Relaxed point defects in XeTe2O2F10 (P21/c)

Each is one defect in a periodic cell, named by the atoms that it adds and removes. Nearby atoms may have rearranged, and its site needn't be the most stable one. Unless it was free, the lattice is the bulk crystal's, which may come from another functional.

Sb in place of one Te atom (F40O8SbTe7Xe4, charge +1), loosely relaxed in r2SCAN+rVV10:
60
Lattice="0 -9.4648 0 -9.974 0 -0.0449 2.912 0 -9.9135" pbc="T T T"
Xe -2.051 -9.463 -9.885
F -1.941 -6.154 -9.69
F 2.094 -3.466 -9.671
F -4.553 -7.536 -9.423
O -0.392 -8.299 -9.117
F 0.622 -5.832 -9.124
O -7.077 -7.948 -8.461
Te -5.811 -6.575 -8.434
Te -0.811 -6.656 -8.313
F -4.577 -5.206 -8.32
F -0.393 -2.408 -8.148
F -5.993 -2.396 -7.925
F -1.179 -5.04 -7.481
F -3.401 -2.684 -7.521
F -4.508 -0.382 -7.47
F -2.274 -7.342 -7.395
F -6.982 -5.527 -7.447
F 1.416 -0.781 -7.304
F -5.089 -7.196 -6.844
F 0.263 -7.039 -6.846
Te -4.819 -1.964 -6.562
F -1.084 -0.488 -6.567
O 1.51 -3.223 -6.453
Te 0.155 -1.841 -6.489
O -5.218 -3.556 -5.66
F -1.083 -2.954 -5.698
F -6.2 -1.099 -5.669
F -7.817 -8.424 -5.53
F -3.622 -1.398 -5.27
Xe -3.54 -4.705 -4.923
Xe -8.482 -4.57 -4.948
F 0.671 -1.267 -4.813
F -3.264 -8.078 -4.722
F -6.06 -6.64 -4.335
F -0.674 -8.199 -4.195
O -1.854 -5.838 -4.183
Sb -7.223 -8.01 -3.843
Te -2.171 -7.489 -3.352
O -8.546 -6.49 -3.427
F -5.772 -9.001 -3.244
F -1.764 -2.462 -3.188
F -7.312 -2.272 -3.035
F -8.336 -9.016 -2.757
F -2.4 -9.13 -2.533
F -5.915 -4.347 -2.548
F -4.758 -2.079 -2.519
F -3.677 -6.903 -2.435
F -7.703 -6.348 -2.206
F -0.028 -4.127 -2.219
F -1.112 -7.015 -1.91
Te -6.224 -2.774 -1.615
F -2.51 -4.246 -1.544
Te -1.227 -2.92 -1.477
O 0.093 -1.591 -1.494
F -7.655 -3.617 -0.815
F -2.516 -1.788 -0.762
O -6.609 -1.179 -0.714
F -5.09 -3.382 -0.288
Xe -9.955 -9.451 -0.095
F -9.323 -5.824 -0.094

Sb in place of one Te atom (F40O8SbTe7Xe4, atomic moments summing to 0.8 μB), loosely relaxed in r2SCAN+rVV10:
60
Lattice="0 -9.4648 0 -9.974 0 -0.0449 2.912 0 -9.9135" pbc="T T T"
F -1.922 -6.096 -9.669
F 2.06 -3.485 -9.706
O -0.411 -8.296 -9.196
F -4.504 -7.663 -9.172
F 0.667 -5.883 -9.234
O -7.116 -7.903 -8.475
Te -0.752 -6.659 -8.353
Te -5.811 -6.564 -8.443
F -4.542 -5.222 -8.349
F -0.346 -2.345 -8.15
F -5.992 -2.411 -7.988
F -7.02 -5.388 -7.677
F -1.025 -5.043 -7.486
F -3.425 -2.616 -7.538
F -2.201 -7.304 -7.383
F -4.599 -0.351 -7.428
F 1.407 -0.677 -7.219
F 0.363 -7.092 -6.94
F -5.251 -7.054 -6.75
Te -4.88 -1.969 -6.576
F -1.085 -0.496 -6.565
Te 0.185 -1.828 -6.458
O 1.491 -3.187 -6.413
O -5.219 -3.611 -5.738
F -1.114 -2.935 -5.725
F -6.3 -1.195 -5.692
F -3.708 -1.415 -5.255
F -7.735 -8.197 -5.22
Xe -3.547 -4.736 -4.967
Xe 1.442 -4.706 -4.949
F 0.605 -1.247 -4.758
F -3.35 -8.056 -4.712
F -0.762 -8.224 -4.276
F -5.985 -6.481 -4.247
O -1.866 -5.844 -4.186
Sb -7.115 -7.796 -3.489
O -8.613 -6.283 -3.542
F -5.781 -9.101 -3.368
Te -2.202 -7.501 -3.375
F -1.812 -2.428 -3.203
F -7.424 -2.376 -3.06
F -8.472 -8.855 -2.732
F -4.845 -2.187 -2.609
F -2.441 -9.14 -2.55
F -3.66 -6.9 -2.394
F -6.056 -4.419 -2.438
F -0.066 -4.099 -2.252
F -1.089 -7.059 -1.963
F -6.751 -7.08 -1.788
F -2.545 -4.226 -1.582
Te -6.31 -2.774 -1.629
Te -1.262 -2.898 -1.498
O 0.051 -1.572 -1.493
F -2.559 -1.781 -0.773
O -6.648 -1.108 -0.841
F -7.738 -3.517 -0.727
F -5.156 -3.303 -0.283
F -9.142 -5.955 -0.225
Xe -9.961 -9.451 -0.065
Xe -4.982 -9.424 -0.082

Sb in place of one Te atom (F40O8SbTe7Xe4, charge -1), loosely relaxed in r2SCAN+rVV10:
60
Lattice="0 -9.4648 0 -9.974 0 -0.0449 2.912 0 -9.9135" pbc="T T T"
Xe -7.01 -0.039 -9.942
F 2.099 -3.447 -9.682
F -1.843 -6.081 -9.633
O -0.36 -8.318 -9.208
F -4.483 -7.644 -9.243
F 0.734 -5.884 -9.092
O -7.049 -7.952 -8.43
Te -5.77 -6.591 -8.417
Te -0.716 -6.743 -8.32
F -4.518 -5.239 -8.318
F -0.379 -2.314 -8.161
F -6.018 -2.484 -7.953
F -6.953 -5.458 -7.555
F -4.576 -0.416 -7.569
F -3.437 -2.7 -7.528
F -2.213 -7.397 -7.414
F -1.021 -5.16 -7.389
F 1.372 -0.637 -7.228
F 0.343 -7.212 -6.864
F -5.141 -7.139 -6.763
Te -4.868 -1.97 -6.6
F -1.115 -0.485 -6.569
Te 0.165 -1.816 -6.468
O 1.476 -3.144 -6.42
F -6.257 -1.096 -5.762
O -5.234 -3.546 -5.653
F -1.141 -2.919 -5.738
F -3.673 -1.335 -5.341
F -7.728 -8.23 -5.203
Xe -3.57 -4.684 -4.899
Xe 1.417 -4.706 -4.924
F 0.555 -1.201 -4.771
F -3.354 -8.038 -4.697
F -5.997 -6.532 -4.325
F -0.778 -8.222 -4.245
O -1.897 -5.823 -4.117
F -5.984 -8.938 -3.459
Te -7.271 -7.618 -3.519
O -8.583 -6.286 -3.509
Te -2.213 -7.495 -3.344
F -1.803 -2.46 -3.193
F -7.441 -2.33 -3.182
F -8.474 -8.789 -2.742
F -4.787 -2.146 -2.725
F -2.457 -9.15 -2.552
F -6.023 -4.48 -2.612
F -3.687 -6.915 -2.374
F -0.059 -4.108 -2.227
F -1.111 -7.091 -1.909
F -6.689 -7.13 -1.836
Sb -6.288 -2.807 -1.743
F -2.511 -4.247 -1.533
Te -1.245 -2.903 -1.483
O 0.044 -1.546 -1.523
O -6.663 -1.044 -0.924
F -7.754 -3.524 -0.783
F -2.532 -1.778 -0.765
F -5.104 -3.278 -0.339
F -9.184 -5.953 -0.163
Xe -5.032 -0.033 -0.168

Sb in place of one Te atom (F40O8SbTe7Xe4, atomic moments summing to 0.8 μB), loosely relaxed in HSE06:
60
Lattice="0 -9.4648 0 -9.974 0 -0.0449 2.912 0 -9.9135" pbc="T T T"
F -1.921 -6.094 -9.675
F 2.05 -3.472 -9.705
O -0.453 -8.3 -9.201
F -4.498 -7.677 -9.192
F 0.649 -5.892 -9.234
O -7.085 -7.925 -8.521
Te -5.8 -6.587 -8.461
Te -0.767 -6.668 -8.362
F -4.536 -5.25 -8.361
F -0.361 -2.347 -8.133
F -5.974 -2.413 -7.973
F -7.002 -5.421 -7.691
F -1.047 -5.06 -7.501
F -3.417 -2.624 -7.523
F -2.21 -7.315 -7.399
F -4.576 -0.37 -7.421
F 1.386 -0.687 -7.216
F 0.346 -7.102 -6.958
F -5.243 -7.08 -6.777
Te -4.865 -1.978 -6.567
F -1.093 -0.508 -6.553
Te 0.176 -1.835 -6.45
O 1.473 -3.187 -6.403
O -5.2 -3.609 -5.733
F -1.112 -2.94 -5.718
F -6.283 -1.205 -5.696
F -7.721 -8.186 -5.213
F -3.708 -1.416 -5.249
Xe -3.574 -4.731 -4.958
Xe 1.423 -4.708 -4.966
F 0.592 -1.256 -4.759
F -3.341 -8.053 -4.726
F -0.767 -8.207 -4.279
F -5.985 -6.48 -4.254
O -1.918 -5.837 -4.203
O -8.6 -6.291 -3.555
Sb -7.104 -7.785 -3.498
F -5.773 -9.079 -3.383
Te -2.207 -7.488 -3.391
F -1.821 -2.41 -3.18
F -7.406 -2.36 -3.031
F -8.434 -8.856 -2.739
F -2.452 -9.118 -2.567
F -4.839 -2.173 -2.58
F -3.662 -6.883 -2.422
F -6.044 -4.396 -2.415
F -0.083 -4.072 -2.244
F -1.105 -7.051 -1.98
F -6.734 -7.079 -1.809
F -2.549 -4.201 -1.567
Te -6.3 -2.759 -1.609
Te -1.269 -2.881 -1.487
O 0.03 -1.559 -1.464
F -2.56 -1.773 -0.759
O -6.615 -1.105 -0.816
F -7.726 -3.496 -0.716
F -5.157 -3.298 -0.269
F -9.127 -5.97 -0.231
Xe -9.943 -0.002 -0.062
Xe -4.988 -9.444 -0.049

Sb in place of one Te atom (F40O8SbTe7Xe4, charge -1), loosely relaxed in HSE06:
60
Lattice="0 -9.4648 0 -9.974 0 -0.0449 2.912 0 -9.9135" pbc="T T T"
F -1.912 -6.104 -9.66
F 2.038 -3.459 -9.706
O -0.445 -8.308 -9.235
F -4.491 -7.69 -9.167
F 0.658 -5.91 -9.234
O -7.083 -7.914 -8.52
Te -5.791 -6.582 -8.464
Te -0.752 -6.698 -8.36
F -4.516 -5.254 -8.374
F -0.391 -2.329 -8.173
F -5.969 -2.407 -7.987
F -6.987 -5.403 -7.717
F -1.039 -5.103 -7.485
F -3.428 -2.63 -7.536
F -2.195 -7.357 -7.403
F -4.569 -0.374 -7.423
F 1.365 -0.659 -7.259
F 0.362 -7.156 -6.971
F -5.24 -7.06 -6.776
Te -4.869 -1.983 -6.569
F -1.069 -0.544 -6.566
Te 0.214 -1.879 -6.479
O 1.463 -3.203 -6.445
O -5.191 -3.617 -5.742
F -1.125 -2.945 -5.746
F -6.276 -1.203 -5.7
F -3.703 -1.426 -5.256
F -7.655 -8.197 -5.221
Xe -3.566 -4.745 -4.963
Xe -8.534 -4.841 -4.92
F 0.592 -1.257 -4.783
F -3.358 -8.061 -4.706
F -0.802 -8.256 -4.28
F -5.93 -6.455 -4.225
O -1.912 -5.852 -4.219
Sb -7.2 -7.655 -3.476
O -8.581 -6.264 -3.489
F -5.885 -9.005 -3.367
Te -2.206 -7.491 -3.388
F -1.824 -2.407 -3.185
F -7.421 -2.327 -3.023
F -8.472 -8.807 -2.685
F -4.85 -2.116 -2.566
F -2.475 -9.105 -2.536
F -6.016 -4.359 -2.453
F -3.64 -6.855 -2.41
F -0.092 -4.073 -2.229
F -1.101 -7.048 -1.982
F -6.667 -7.117 -1.744
F -2.559 -4.188 -1.568
Te -6.311 -2.747 -1.62
Te -1.27 -2.872 -1.491
O 0.026 -1.549 -1.464
F -2.563 -1.758 -0.774
O -6.636 -1.121 -0.775
F -7.722 -3.517 -0.731
F -5.16 -3.305 -0.29
F -9.106 -5.982 -0.241
Xe -9.964 -9.453 -0.063
Xe -5.002 -9.432 -0.082

Sb in place of one Te atom (F40O8SbTe7Xe4, charge +1), loosely relaxed in HSE06:
60
Lattice="0 -9.4648 0 -9.974 0 -0.0449 2.912 0 -9.9135" pbc="T T T"
F -6.415 -5.798 -9.944
Xe -2.048 -0.005 -9.907
F -1.923 -6.095 -9.687
F 2.063 -3.463 -9.676
F -4.564 -7.534 -9.418
O -0.439 -8.282 -9.18
F 0.644 -5.858 -9.171
O -7.059 -7.968 -8.482
Te -5.815 -6.6 -8.406
Te -0.788 -6.655 -8.347
F -4.569 -5.254 -8.257
F -0.426 -2.382 -8.116
F -5.969 -2.442 -7.934
F -1.096 -5.052 -7.482
F -3.382 -2.692 -7.514
F -4.509 -0.42 -7.501
F -2.246 -7.318 -7.42
F -6.968 -5.565 -7.401
F 1.339 -0.728 -7.263
F 0.296 -7.084 -6.913
F -5.108 -7.251 -6.829
Te -4.81 -1.985 -6.577
Te 0.103 -1.813 -6.462
F -1.151 -0.488 -6.547
O 1.458 -3.167 -6.417
O -5.175 -3.567 -5.668
F -1.121 -2.939 -5.682
F -6.194 -1.128 -5.704
F -7.757 -8.4 -5.51
F -3.639 -1.388 -5.29
Xe -3.556 -4.749 -4.951
Xe 1.408 -4.578 -4.984
F 0.598 -1.235 -4.789
F -3.303 -8.129 -4.724
F -0.717 -8.229 -4.24
F -6.006 -6.572 -4.228
O -1.912 -5.886 -4.223
Sb -7.159 -7.97 -3.839
O -8.512 -6.472 -3.528
Te -2.193 -7.523 -3.385
F -5.711 -8.99 -3.323
F -1.786 -2.423 -3.164
F -7.272 -2.399 -3.012
F -8.212 -8.92 -2.656
F -2.411 -9.147 -2.55
F -4.739 -2.13 -2.547
F -3.676 -6.936 -2.445
F -5.831 -4.415 -2.447
F -7.985 -6.054 -2.27
F -0.051 -4.083 -2.221
F -1.104 -7.048 -1.974
F -2.518 -4.221 -1.555
Te -6.163 -2.815 -1.588
Te -1.248 -2.896 -1.466
O 0.06 -1.575 -1.454
O -6.547 -1.196 -0.755
F -7.572 -3.636 -0.744
F -2.532 -1.781 -0.739
F -5.012 -3.35 -0.258
Xe -9.94 -0.026 -0.055
